Relaxed structures: amorphous Al64Si24B12 oxynitride with 17% N

A learned potential made each cell by melting and quenching, and DFT then relaxed it at 0 K.

A cell of the glass, with its volume free (Al25B5N10O48Si9), relaxed in r2SCAN+rVV10:
97
Lattice="10.1617 0 0 0 10.1617 0 0 0 10.1617" pbc="T T T"
Al 1.797 3.303 0.082
O 0.476 1.946 0.161
Si 4.885 8.773 0.432
O 4.389 0.211 0.574
O 8.177 4.959 0.726
N 2.652 5.194 0.74
O 0.455 6.897 0.741
Al 7.87 9.141 0.682
O 3.124 2.353 0.82
O 5.536 5.833 0.94
N 6.037 2.774 0.968
Al 8.858 6.622 1.033
O 9.595 9.821 1.085
Si 7.188 1.606 1.167
B 9.911 2.489 1.22
Al 6.574 4.454 1.456
O 8.642 2.249 1.587
Al 3.252 0.896 1.841
O 0.519 3.408 1.839
O 1.731 0.104 1.959
O 7.053 0.207 2.032
O 5.244 8.35 1.99
B 2.762 5.435 2.205
N 8.002 7.904 2.27
Si 0.293 9.845 2.509
Al 5.391 6.577 2.666
O 9.502 5.95 2.815
O 3.657 6.184 2.933
O 6.158 4.959 3.149
Al 0.227 4.504 3.154
O 1.947 4.891 3.236
Al 6.602 8.928 3.155
O 4.211 1.094 3.27
O 0.32 8.419 3.311
Si 9.161 7.424 3.427
O 9.763 0.707 3.629
O 7.191 2.714 4.018
O 5.966 7.514 4.114
Al 8.117 1.322 4.248
O 3.033 9.268 4.498
O 7.269 9.939 4.545
Si 3.391 0.717 4.603
O 1.995 1.517 4.561
O 9.969 4.002 4.702
Al 6.381 4.068 4.731
Al 2.772 5.601 4.728
O 8.837 7.235 4.978
Al 0.542 1.038 5.364
O 1.64 6.778 5.417
Al 1.904 8.5 5.53
O 9.076 1.873 5.71
O 4.242 5.897 5.654
O 6.861 5.442 5.786
Al 5.707 6.95 5.78
N 4.185 0.755 6.139
Si 9.793 3.326 6.122
O 0.587 9.563 6.05
O 5.326 8.79 6.189
N 5.368 3.445 6.323
B 8.861 7.529 6.297
Al 6.897 9.647 6.255
N 2.244 4.46 6.417
B 4.179 9.471 6.436
O 0.916 2.413 6.711
Al 3.99 4.554 6.916
Al 0.968 5.832 6.913
Si 5.278 1.849 7
N 8.022 8.417 7.018
O 3.076 8.719 6.997
O 9.993 7.234 7.1
N 6.775 1.021 7.182
O 9.733 4.564 7.179
B 1.869 3.314 7.253
Al 6.363 5.11 7.511
O 5.863 6.879 7.579
Al 9.86 9.075 7.612
N 9.334 0.464 8.314
Si 7.93 1.337 8.392
O 4.683 1.971 8.489
O 2.26 3.191 8.522
O 4.676 4.926 8.519
O 7.715 5.653 8.489
O 1.812 6.458 8.522
O 8.125 2.941 8.62
Al 7.243 7.476 8.558
Al 2.563 8.168 8.639
O 1.145 9.156 8.892
Al 8.809 4.455 9.126
Al 0.243 0.277 9.733
O 0.396 4.583 9.661
O 8.511 7.769 9.81
O 6.325 8.659 9.82
O 7.417 0.774 9.921
Al 4.236 5.945 9.922
N 3.78 7.754 9.866
Si 1.306 5.909 10.037
Al 4.684 2.018 10.161

A cell of the glass, with its volume free (Al26B4N10O50Si10), relaxed in r2SCAN+rVV10:
100
Lattice="10.4845 0 0 0 10.4845 0 0 0 10.4845" pbc="T T T"
Al 4.089 2.146 0.007
Al 0.879 5.034 0.015
N 4.36 8.358 0.016
Al 0.548 9.501 0
Al 1.117 1.845 0.104
N 6.51 3.558 0.167
O 8.083 0.836 0.332
O 2.674 1.203 0.279
Al 9.063 7.09 0.589
O 1.97 8.621 0.675
Si 3.707 4.834 0.791
O 2.401 5.721 0.833
O 0.175 0.51 0.949
O 1.016 3.429 0.864
N 5.203 5.772 0.952
O 0.055 6.255 1.035
Si 5.022 7.509 1.383
Si 9.144 0.805 1.641
O 6.411 8.259 1.742
N 4.092 3.397 1.791
Al 5.878 4.016 1.79
O 9.337 2.238 2.344
Al 0.221 3.297 2.411
O 8.81 7.183 2.435
Al 2.391 8.35 2.445
O 8.721 10.055 2.536
O 3.919 7.606 2.567
Al 10.369 6.414 2.788
Al 7.783 8.595 2.758
Si 3.304 2.706 3.132
O 1.682 2.769 3.209
O 6.524 4.088 3.344
O 0.294 4.817 3.354
N 3.723 1.107 3.49
O 1.106 7.462 3.583
N 2.023 9.671 3.654
B 2.548 0.442 4.054
O 6.743 1.119 4.097
O 6.154 6.56 4.315
O 3.361 3.82 4.469
Si 6.796 5.117 4.535
O 7.476 8.696 4.456
Al 5.115 0.65 4.605
Al 1.487 4.215 4.639
Si 1.169 8.716 4.773
O 8.362 5.074 4.915
B 7.555 1.243 5.132
O 1.929 0.925 5.198
O 0.188 2.971 5.168
Al 6.087 7.98 5.32
O 4.949 9.454 5.272
O 10.206 8.846 5.458
O 8.019 2.395 5.828
Al 9.148 3.796 5.77
O 5.877 4.593 5.847
Al 8.511 9.006 5.819
Al 4.424 3.463 5.863
O 1.349 5.4 5.927
O 7.899 0.185 6.012
N 4.847 1.722 6.069
Si 1.056 1.899 6.113
O 2.133 8.65 6.23
O 4.794 7.364 6.554
Al 3.912 8.887 6.639
O 10.46 0.979 6.864
O 2.058 2.814 6.934
O 7.496 7.945 6.863
Al 5.113 5.724 7.055
O 3.903 4.519 7.213
Al 8.039 1.351 7.414
N 9.787 4.324 7.366
Si 0.586 5.446 7.376
Si 4.879 1.181 7.62
O 0.233 7.006 7.722
Al 1.189 8.442 7.827
O 4.442 10.045 7.958
O 6.43 1.176 8.214
B 10.412 0.726 8.298
Al 2.844 3.631 8.3
O 8.984 0.17 8.385
O 6.072 6 8.461
O 3.974 2.098 8.589
O 8.172 2.677 8.636
Al 7.178 7.438 8.554
O 1.546 4.92 8.693
O 0.794 10.004 8.708
Si 9.651 3.399 8.806
O 2.567 8.115 8.865
N 0.186 2.001 9.058
O 6.803 9.05 9.28
Al 5.219 9.76 9.718
Al 8.307 9.833 9.779
Al 6.941 1.988 9.914
O 3.599 3.915 9.923
O 9.715 4.481 9.98
O 7.767 6.528 10.034
Al 6.484 5.271 10.063
B 2.988 8.296 10.142
N 9.472 8.671 10.399
O 5.429 0.904 10.46

A cell of the glass, with its volume free (Al25B5N10O50Si10), relaxed in r2SCAN+rVV10:
100
Lattice="10.7632 0 0 0 10.7632 0 0 0 10.7632" pbc="T T T"
O 5.35 0.496 0.017
O 10.344 10.098 0.04
O 0.798 3.995 0.112
Si 6.39 10.022 0.45
O 3.139 2.069 0.507
B 10.652 4.777 0.723
Al 4.959 2.146 0.784
O 9.343 4.305 0.816
O 5.768 6.367 1.004
Al 1.398 7.297 1.099
O 0.147 6.007 1.303
O 6.206 3.128 1.392
Al 9.703 2.438 1.677
Al 0.535 10.21 1.692
O 2.432 10.315 1.797
Al 2.703 1.375 2.048
O 6.441 9.647 1.968
N 0.252 1.195 2.11
O 0.335 8.431 2.103
Al 4.417 6.386 2.222
Al 7.019 6.302 2.33
O 2.664 6.966 2.33
O 8.352 7.351 2.252
Al 9.97 7.064 2.515
O 8.296 2.251 2.579
O 4.391 1.537 2.652
Si 7.05 3.239 2.764
B 0.763 2.156 3.048
O 7.432 4.796 3.021
O 4.248 4.885 3.031
B 2.849 9.813 3.087
O 10.749 3.349 3.183
O 5.691 7.153 3.327
Al 5.761 8.969 3.366
O 4.044 9.312 3.363
O 2.027 2.134 3.482
O 0.042 6.27 3.858
Al 1.773 6.763 3.969
O 1.808 9.979 3.956
O 6.243 2.692 4.058
Si 4.8 1.977 4.24
Al 0.35 4.557 4.442
O 2.103 5.062 4.494
Si 3.764 4.73 4.567
O 3.942 3.201 4.993
N 6.428 9.003 5.04
N 4.765 0.794 5.4
N 2.137 7.817 5.375
Si 1.603 9.448 5.509
N 4.353 5.991 5.599
Al 5.845 7.201 5.632
O 0.03 9.542 5.779
O 10.564 4.296 6.043
B 7.516 8.755 5.965
Al 5.157 9.937 6.082
Si 3.359 7.188 6.332
O 8.341 9.796 6.412
O 2.478 10.321 6.546
O 7.884 1.835 6.563
N 7.47 7.462 6.589
O 4.557 8.291 6.599
O 7.989 4.177 6.747
B 7.257 3.004 6.836
Al 4.983 1.515 7.073
Si 9.504 4.5 7.217
Al 9.951 9.72 7.276
Al 7.614 0.349 7.369
N 5.924 3.037 7.412
N 5.891 10.665 7.698
O 9.423 5.981 7.849
O 2.813 6.851 7.864
Si 8.31 7.149 8.067
Al 2.166 0.118 8.206
O 0.648 9.899 8.343
O 3.756 1.21 8.374
O 9.42 8.379 8.447
O 9.045 0.229 8.496
O 9.908 3.628 8.602
O 5.24 5.405 8.814
Si 5.846 3.867 8.876
O 2.623 4.078 8.903
Al 3.483 5.54 8.927
O 1.504 1.614 9.097
O 3.251 9.669 9.107
Al 4.851 10.422 9.187
O 7.351 6.976 9.334
Al 2.771 8.019 9.317
Al 3.132 2.514 9.5
Al 0.363 2.777 9.631
O 7.262 4.048 9.564
Al 0.011 8.816 9.573
O 4.874 3.026 9.895
Si 9.192 0.385 10.144
Al 8.739 3.539 10.067
O 3.87 6.9 10.128
Al 5.747 6.961 10.061
N 1.268 7.779 10.199
O 5.708 8.923 10.181
N 9.571 1.969 10.549
O 7.828 10.553 10.732

A cell of the glass, with its volume free (Al25B5N10O48Si9), relaxed in r2SCAN+rVV10:
97
Lattice="10.3855 0 0 0 10.3855 0 0 0 10.3855" pbc="T T T"
O 6.566 4.189 0.225
O 3.837 8.506 0.382
Al 5.541 5.655 0.46
N 0.247 4.866 0.591
Si 4.02 2.094 0.728
O 6.574 9.408 0.684
Al 2.92 7.039 0.834
O 2.406 1.947 0.886
Si 4.832 9.507 1.13
O 9.447 7.83 1.175
Si 9.457 1.483 1.268
O 6.416 6.931 1.294
Al 7.738 8.093 1.286
N 4.824 0.773 1.394
O 7.983 2.042 1.431
Al 10.347 6.367 1.545
O 4.649 3.339 1.658
O 4.095 5.866 1.687
O 1.455 7.398 1.826
Al 6.722 3.255 1.889
O 9.862 10.382 1.877
Al 0.506 4.02 2.146
Al 0.469 8.862 2.243
O 0.057 2.326 2.344
O 7.174 4.718 2.733
Al 3.789 4.409 2.762
N 4.794 9.029 2.827
Al 5.875 7.481 2.933
O 2.039 4.144 3.013
O 9.92 5.328 3.012
Al 5.623 0.566 3.136
O 7.55 8.235 3.06
N 1.805 9.908 3.178
Al 0.635 0.953 3.388
N 6.211 2.268 3.495
Si 3.386 9.674 3.734
Al 8.448 4.88 3.89
O 10.147 8.356 3.864
O 5.281 6.459 4.197
Al 8.614 9.291 4.16
O 4.172 0.675 4.302
O 8.523 3.084 4.333
O 6.912 10.296 4.309
B 7.203 2.632 4.406
O 3.92 3.611 4.447
O 9.64 0.409 4.462
Al 2.144 3.486 4.713
O 1.259 1.953 4.799
O 3.062 8.53 4.941
Al 1.135 8.51 5.038
Al 4.984 2.322 5.054
O 7.307 5.81 5.213
B 5.983 6.312 5.337
B 6.731 9.63 5.495
O 6.772 2.775 5.737
O 7.88 8.849 5.788
Al 0.074 1.062 5.91
O 1.555 4.536 5.887
N 9.295 4.934 5.967
O 0.837 7.08 6.035
Al 8.544 3.187 6.227
B 8.268 5.861 6.312
O 0.968 9.902 6.285
Si 0.464 5.538 6.439
Al 4.173 8.281 6.365
N 5.665 9.471 6.387
N 5.561 6.847 6.6
O 4.536 1.914 6.781
N 9.453 1.925 7.078
Al 7.037 7.986 7.223
O 8.188 6.661 7.331
O 3.338 9.653 7.338
Al 4.769 0.297 7.431
O 4.07 4.578 7.368
O 3.288 7.098 7.423
Si 4.537 6.033 7.787
Si 1.772 9.887 7.764
Al 4.744 3.162 8.076
O 0.561 5.733 8.103
O 6.418 3.596 8.27
O 1.714 0.921 8.425
Al 1.777 7.093 8.36
O 1.196 8.681 8.614
Al 9.041 1.923 8.825
O 7.257 8.58 8.815
O 5.442 0.166 9.005
O 1.561 3.538 8.985
O 5.175 6.182 9.247
O 8.482 3.497 9.324
O 8.033 0.638 9.421
B 7.174 3.772 9.377
Si 6.858 9.977 9.47
O 4.189 2.489 9.561
Si 1.186 4.959 9.587
Al 1.56 2.016 9.742
N 2.336 6.165 9.789
O 10.222 1.675 10.208

A cell of the glass, with its volume free (Al25B5N10O48Si9), relaxed in r2SCAN+rVV10:
97
Lattice="10.2106 0 0 0 10.2106 0 0 0 10.2106" pbc="T T T"
Al 0.625 6.62 0.045
Si 0.17 2.048 0.241
O 1.651 2.922 0.197
O 6.104 4.728 0.187
Al 5.489 8.828 0.231
O 3.933 9.698 0.399
Al 4.627 5.667 0.669
O 0.921 0.68 0.84
O 9.661 7.801 0.799
Al 3.467 2.789 0.879
Al 2.899 8.302 1.014
Al 8.464 9.085 1.05
O 4.576 7.414 1.175
O 3.362 4.559 1.288
O 6.787 8.625 1.37
N 8.123 4.972 1.543
N 9.367 2.375 1.632
O 5.174 2.701 1.627
O 0.541 4.709 1.649
N 1.761 6.964 1.574
Al 6.414 4.038 1.812
Si 9.417 3.976 2.127
Si 1.798 0.649 2.231
Al 2.052 5.358 2.198
O 3.031 1.695 2.273
Al 0.463 8.145 2.34
O 2.033 9.274 2.382
O 5.585 5.56 2.515
Al 5.856 7.467 2.603
N 9.17 9.556 2.68
Al 9.262 1.118 2.99
Al 8.606 6.057 3.135
Al 4.902 2.238 3.321
O 5.075 8.797 3.374
O 6.504 3.373 3.531
O 0.856 1.06 3.566
O 7.353 7.188 3.608
O 9.845 7.205 3.627
N 9.23 4.397 3.871
O 2.092 5.066 3.973
Al 8.478 8.572 4.097
O 4.053 3.64 4.179
Al 5.47 4.869 4.234
O 5.074 0.966 4.434
O 8.393 1.725 4.429
B 2.696 3.84 4.411
Si 5.517 9.647 4.646
O 4.719 6.357 4.72
Al 7.916 3.413 4.845
O 7.145 9.649 4.933
N 1.714 3.058 5.023
Al 0.549 4.522 4.975
Si 1.286 1.442 5.19
O 2.454 0.394 5.619
O 6.728 4.579 5.565
O 9.35 9.109 5.582
Al 8.565 0.575 5.839
O 4.839 8.81 5.924
Si 4.502 7.203 6.045
O 0.041 1.207 6.119
O 0.425 5.456 6.499
O 3.027 6.97 6.646
O 8.962 3.499 6.693
B 2.971 0.295 6.875
O 8.411 6.757 7.09
Al 9.332 8.247 7.052
O 4.065 1.172 7.221
Al 6.182 4.741 7.23
N 5.549 6.484 7.264
O 5.04 3.541 7.439
Al 1.628 6.395 7.398
N 8.058 1.349 7.52
Al 9.072 5.15 7.602
B 9.009 2.44 7.728
O 2.415 3.324 7.699
O 0.772 8.047 7.658
Si 3.844 2.675 7.912
O 7.892 8.998 7.932
N 2.643 9.795 8.048
Al 6.966 7.469 8.052
O 7.49 4.664 8.407
B 4.793 6.827 8.5
B 1.772 8.776 8.458
Si 7.576 0.262 8.717
O 5.202 8.122 8.818
N 9.914 2.666 8.872
Al 1.265 3.785 8.9
Al 4.134 0.311 9.034
O 1.494 5.566 8.952
O 6.007 0.148 9.249
O 4.085 5.994 9.232
O 9.38 5.585 9.435
O 3.951 2.098 9.478
O 7.218 6.922 9.695
O 1.844 8.173 9.668
O 8.498 0.164 10.047
Si 7.71 5.4 9.984

A cell of the glass, with its volume free (Al26B4N10O50Si10), relaxed in r2SCAN+rVV10:
100
Lattice="10.5189 0 0 0 10.5189 0 0 0 10.5189" pbc="T T T"
O 7.546 0.791 0.062
Si 6.741 4.305 0.231
O 7.971 5.34 0.207
O 9.638 10.017 0.4
O 1.532 2.977 0.624
N 0.066 5.312 0.628
O 1.583 8.297 0.59
Al 6.93 6.783 0.735
N 5.661 5.405 0.861
O 3.601 1.28 0.973
O 7.208 3.148 1.238
Si 4.024 5.352 1.186
Si 7.363 1.557 1.551
Si 4.576 8.074 1.655
Al 2.643 2.497 1.805
B 10.369 5.126 1.915
O 3.865 3.863 1.98
Si 9.667 10.419 2.048
O 8.918 1.356 2.122
O 6.133 8.26 2.11
O 3.923 6.682 2.239
O 8.021 6.748 2.173
Al 4.346 0.45 2.314
Al 1.852 8.847 2.313
O 3.671 9.326 2.301
N 5.961 1.256 2.431
O 0.686 10.156 2.462
O 8.661 9.501 2.87
Al 4.954 2.754 2.993
Al 7.662 8.183 3.11
N 10.089 4.991 3.221
N 3.381 1.719 3.383
Al 8.474 5.768 3.57
O 2.071 7.783 3.686
O 5.317 3.7 4.398
O 2.198 5.208 4.387
O 7.396 4.8 4.454
O 8.455 7.331 4.523
B 6.744 3.642 4.616
Si 2.767 6.715 4.688
Al 0.54 4.803 4.766
O 7.295 2.438 4.855
Si 3.062 1.428 5.025
O 1.573 0.818 5.204
O 4.301 6.12 5.242
O 4.323 0.585 5.634
O 4.807 8.544 5.693
O 0.243 3.377 5.805
Al 4.155 4.347 5.787
O 3.084 2.833 5.903
Al 9.554 7.462 5.907
Al 0.322 1.639 6.043
N 0.012 5.929 6.185
O 2.31 7.325 6.176
O 0.055 8.879 6.27
O 9.282 0.828 6.418
Al 7.891 1.999 6.407
Al 4.976 7.086 6.628
Si 4.46 9.808 6.641
O 8.386 3.554 7.042
O 5.483 3.948 6.97
O 2.888 4.903 7.072
O 6.558 6.384 7.08
Al 1.632 8.728 7.141
O 8.406 8.199 7.161
Al 9.794 4.597 7.258
Al 1.592 6.06 7.324
Al 9.336 9.746 7.37
O 2.988 9.762 7.351
Al 2.244 3.307 7.532
O 6.683 1.626 7.578
Al 7.049 4.652 7.647
O 1.058 1.851 7.695
O 5.653 9.746 7.727
Si 7.65 7.121 8.187
Al 5.332 2.662 8.284
N 8.596 5.681 8.276
O 4.413 7.271 8.321
O 0.844 4.481 8.45
O 1.572 7.458 8.541
O 0.307 9.831 8.505
O 3.491 2.719 8.652
Al 6.555 0.293 8.771
O 8.291 10.23 8.769
Si 0.665 0.916 8.988
O 6.436 3.805 9.223
O 5.19 1.197 9.433
B 5.223 7.695 9.398
N 6.671 7.565 9.532
O 9.768 1.439 9.568
O 1.959 0.541 9.791
Al 3.498 1.312 9.774
O 9.472 7.625 9.806
Al 9.39 5.923 9.939
Al 2.794 7.315 9.924
B 8.811 0.404 9.956
Al 0.191 8.744 10.085
Al 1.448 4.486 10.31
N 2.897 5.554 10.475
N 4.388 8.127 10.506
